Relaxed surfaces of AlLiMg6O8 (Fm-3m)

Miller indices refer to the conventional cell with roughly a = 8.3 Å. A slab's termination, or an adsorbate's site, needn't be the most stable one. Unless it was free, the lattice is the bulk crystal's, which may come from another functional.

A (100) slab (3 Al, 3 Li, 18 Mg and 24 O atoms), relaxed in r2SCAN+rVV10 with the first 16 atoms held:
48
Lattice="5.8733 0 0 0 5.8733 0 0 0 24.8291" pbc="T T F"
O 2.937 2.937 11.313
O 2.937 0 11.44
Mg 1.468 1.468 11.44
Mg 4.405 1.468 11.44
O 0 2.937 11.44
Mg 1.468 4.405 11.44
Mg 4.405 4.405 11.44
O 0 0 11.566
Al 0 0 13.516
Mg 2.937 0 13.516
O 1.379 1.379 13.516
O 4.494 1.379 13.516
Mg 0 2.937 13.516
Li 2.937 2.937 13.516
O 1.379 4.494 13.516
O 4.494 4.494 13.516
O 0 0 7.221
O 2.937 0 7.238
O 0 2.937 7.238
Mg 1.447 1.447 7.31
Mg 4.427 1.447 7.31
Mg 1.447 4.427 7.31
Mg 4.427 4.427 7.31
O 2.937 2.937 7.389
Li 0 0 9.337
Mg 2.937 0 9.359
O 1.562 1.562 9.364
O 4.311 1.562 9.364
Mg 0 2.937 9.359
Al 2.937 2.937 9.36
O 1.562 4.311 9.364
O 4.311 4.311 9.364
O 0 0 15.478
O 2.937 0 15.596
Mg 1.463 1.463 15.594
Mg 4.41 1.463 15.594
O 0 2.937 15.596
O 2.937 2.937 15.647
Mg 1.463 4.41 15.594
Mg 4.41 4.41 15.594
Al 2.937 2.937 17.524
Li 0 0 17.673
Mg 2.937 0 17.695
O 1.592 1.592 17.691
O 4.282 1.592 17.691
Mg 0 2.937 17.695
O 1.592 4.282 17.691
O 4.282 4.282 17.691

A (211) slab (6 Al, 6 Li, 36 Mg and 48 O atoms), relaxed in r2SCAN+rVV10 with the first 40 atoms held:
96
Lattice="5.8733 0 0 0 14.3866 0 0 0 24.4928" pbc="T T F"
O 1.379 10.717 10.499
O 4.494 10.717 10.499
Mg 1.468 0 10.551
Mg 4.405 0 10.551
O 1.558 3.67 10.603
O 4.316 3.67 10.603
Mg 1.468 7.193 10.551
Mg 4.405 7.193 10.551
O 0 8.465 11.295
O 2.937 1.199 11.399
Mg 0 4.796 11.399
Al 2.937 4.796 11.399
O 2.937 8.392 11.399
Mg 0 11.989 11.399
Li 2.937 11.989 11.399
O 0 1.126 11.502
Mg 1.468 2.398 12.246
Mg 4.405 2.398 12.246
O 1.558 5.921 12.195
O 4.316 5.921 12.195
Mg 1.468 9.591 12.246
Mg 4.405 9.591 12.246
O 1.379 13.261 12.298
O 4.494 13.261 12.298
O 2.937 3.67 12.991
Al 0 0 13.094
Mg 2.937 0 13.094
O 0 3.597 13.094
Li 0 7.193 13.094
Mg 2.937 7.193 13.094
O 0 10.79 13.094
O 2.937 10.717 13.197
O 1.379 1.126 13.89
O 4.494 1.126 13.89
Mg 1.468 4.796 13.942
Mg 4.405 4.796 13.942
Mg 1.468 11.989 13.942
Mg 4.405 11.989 13.942
O 1.558 8.465 13.994
O 4.316 8.465 13.994
Mg 4.669 3.168 7.239
Mg 1.458 9.887 7.325
O 1.349 13.345 7.278
O 4.197 13.728 7.316
O 5.713 4.904 7.521
Mg 5.831 0.118 7.948
O 3.042 3.864 7.976
Al 2.681 14.166 7.991
Mg 5.839 7.017 8.122
O 2.867 10.817 8.058
O 5.87 10.684 8.183
Li 3.022 7.388 8.362
Mg 4.38 12.043 8.425
O 1.439 8.257 8.498
O 4.824 1.773 8.563
O 1.753 1.143 8.789
Mg 1.468 4.669 8.779
Mg 1.398 12.06 8.805
O 4.527 8.314 8.893
Mg 4.368 4.868 9.029
Mg 3.078 2.414 9.5
O 2.92 13.262 9.646
Mg 2.989 9.715 9.664
Al 5.755 9.682 9.69
O 5.838 13.253 9.728
Li 0.269 2.218 9.79
O 0.018 6.009 9.799
O 2.914 5.991 9.756
Li 3.205 2.577 14.703
O 2.955 13.173 14.694
O 5.851 13.191 14.737
O 2.901 5.929 14.765
O 5.856 5.92 14.847
Mg 0.052 9.467 14.829
Al 2.818 9.5 14.803
Mg 0.142 2.382 14.993
Mg 1.432 14.314 15.464
O 1.59 10.868 15.6
Mg 4.405 0.127 15.714
O 4.689 3.652 15.704
Mg 4.334 7.123 15.688
O 1.887 3.023 15.929
O 4.376 10.925 15.995
Mg 1.443 7.139 16.068
Li 0.085 11.794 16.13
O 2.934 8.498 16.31
O 5.804 8.365 16.435
Mg 2.903 12.165 16.371
O 0.105 0.931 16.517
Mg 2.894 4.677 16.545
Al 5.618 5.016 16.502
O 2.777 14.278 16.972
O 1.261 5.454 17.177
O 4.285 5.837 17.215
Mg 4.395 9.295 17.168
Mg 1.733 1.627 17.254

A (210) slab (6 Al, 6 Li, 36 Mg and 48 O atoms), relaxed in r2SCAN+rVV10 with the first 32 atoms held:
96
Lattice="8.3061 0 0 -4.153 9.2865 0 0 0 24.7048" pbc="T T F"
O 4.153 0.985 10.875
Mg 2.077 0.929 10.988
Mg 6.23 0.929 10.988
O -1.95 5.572 10.988
Al 0 5.572 10.988
O 1.95 5.572 10.988
Li 4.153 5.572 10.988
O 0 0.872 11.101
Mg 0 2.786 11.916
O 2.077 2.786 11.916
Mg 4.153 2.786 11.916
O 6.23 2.786 11.916
O 0 7.316 11.86
Mg -2.077 7.429 11.916
Mg 2.077 7.429 11.916
O 4.153 7.542 11.973
O 0 4.7 12.732
Al 0 0 12.845
O 1.95 0 12.845
Li 4.153 0 12.845
O 6.356 0 12.845
Mg -2.077 4.643 12.845
Mg 2.077 4.643 12.845
O 4.153 4.587 12.958
O 0 1.744 13.717
Mg 2.077 1.857 13.774
Mg 6.23 1.857 13.774
O 4.153 1.97 13.83
O -2.077 6.501 13.774
Mg 0 6.501 13.774
O 2.077 6.501 13.774
Mg 4.153 6.501 13.774
O 0 2.94 7.202
O -2.405 7.588 7.241
O 2.405 7.588 7.241
Mg 2.021 2.944 7.332
Mg 6.285 2.944 7.332
Li 0 7.693 7.328
O 4.153 2.814 7.363
Al 4.153 7.683 7.551
O 2.086 4.655 8.241
O 6.22 4.655 8.241
O 0 0.007 8.308
O 4.153 0.073 8.264
Mg 0 4.614 8.253
Mg 4.153 4.612 8.277
Mg -2.074 9.267 8.263
Mg 2.074 9.267 8.263
Li 0 1.825 8.893
O 2.217 1.844 9.043
Al 4.153 1.837 9.014
O 6.089 1.844 9.043
Mg -2.071 6.492 9.022
Mg 2.071 6.492 9.022
O 4.153 6.539 9.012
O 0 6.469 9.15
O 4.153 3.586 10.02
Mg 2.079 3.721 10.078
Mg 6.227 3.721 10.078
O 0 3.852 10.143
O -2.074 8.347 10.077
O 2.074 8.347 10.077
Mg 0 8.36 10.081
Mg 4.153 8.382 10.139
O 4.153 8.423 14.574
Li 0 3.636 14.663
O 2.218 3.731 14.673
Al 4.153 3.715 14.677
O 6.088 3.731 14.673
Mg -2.086 8.363 14.663
O 0 8.361 14.718
Mg 2.086 8.363 14.663
O 4.153 5.488 15.627
O 2.082 0.938 15.731
O 6.224 0.938 15.731
Mg 4.153 0.954 15.721
Mg -2.081 5.588 15.742
Mg 2.081 5.588 15.742
Mg 0 0.933 15.759
O 0 5.735 15.796
O 4.153 2.841 16.401
Al 0 7.532 16.377
Li 4.153 7.487 16.422
O 0 2.795 16.495
Mg 2.029 2.84 16.472
Mg 6.277 2.84 16.472
O -1.879 7.424 16.467
O 1.879 7.424 16.467
Mg 0 4.5 17.418
Mg 4.153 4.516 17.432
Mg -2.156 9.049 17.435
Mg 2.156 9.049 17.435
O 2.091 4.515 17.525
O 6.215 4.515 17.525
O 0 9.028 17.459
O 4.153 9.104 17.496

A (110) slab (4 Al, 4 Li, 24 Mg and 32 O atoms), relaxed in r2SCAN+rVV10 with the first 32 atoms held:
64
Lattice="5.8733 0 0 0 8.3061 0 0 0 24.6877" pbc="T T F"
Mg 0 0 10.097
Li 2.937 0 10.097
O 0 2.077 10.097
O 2.937 2.203 10.097
Mg 0 4.153 10.097
Al 2.937 4.153 10.097
O 2.937 6.103 10.097
O 0 6.23 10.097
O 1.558 4.153 11.476
O 4.316 4.153 11.476
Mg 1.468 2.077 11.565
Mg 4.405 2.077 11.565
Mg 1.468 6.23 11.565
Mg 4.405 6.23 11.565
O 1.379 0 11.654
O 4.494 0 11.654
Al 0 0 13.033
Mg 2.937 0 13.033
O 0 1.95 13.033
O 2.937 2.077 13.033
Li 0 4.153 13.033
Mg 2.937 4.153 13.033
O 2.937 6.23 13.033
O 0 6.356 13.033
O 1.379 0 14.412
O 4.494 0 14.412
Mg 1.468 2.077 14.502
Mg 4.405 2.077 14.502
Mg 1.468 6.23 14.502
Mg 4.405 6.23 14.502
O 1.558 4.153 14.591
O 4.316 4.153 14.591
Mg 2.937 0 7.227
O 0 1.729 7.173
O 2.937 2.091 7.174
Mg 2.937 4.153 7.208
O 2.937 6.216 7.174
O 0 6.577 7.173
Li 0 4.153 7.337
Al 0 0 7.475
Mg 1.481 2.078 8.546
Mg 4.392 2.078 8.546
Mg 1.481 6.228 8.546
Mg 4.392 6.228 8.546
O 1.444 0 8.598
O 4.429 0 8.598
O 1.519 4.153 8.655
O 4.355 4.153 8.655
Mg 0 0 16.036
O 0 2.08 16.012
O 2.937 2.207 15.999
Mg 0 4.153 16.028
O 2.937 6.099 15.999
O 0 6.227 16.012
Li 2.937 0 16.139
Al 2.937 4.153 16.06
Mg 1.487 1.995 17.328
Mg 4.386 1.995 17.328
O 1.551 4.153 17.344
O 4.322 4.153 17.344
Mg 1.487 6.311 17.328
Mg 4.386 6.311 17.328
O 1.466 0 17.434
O 4.408 0 17.434
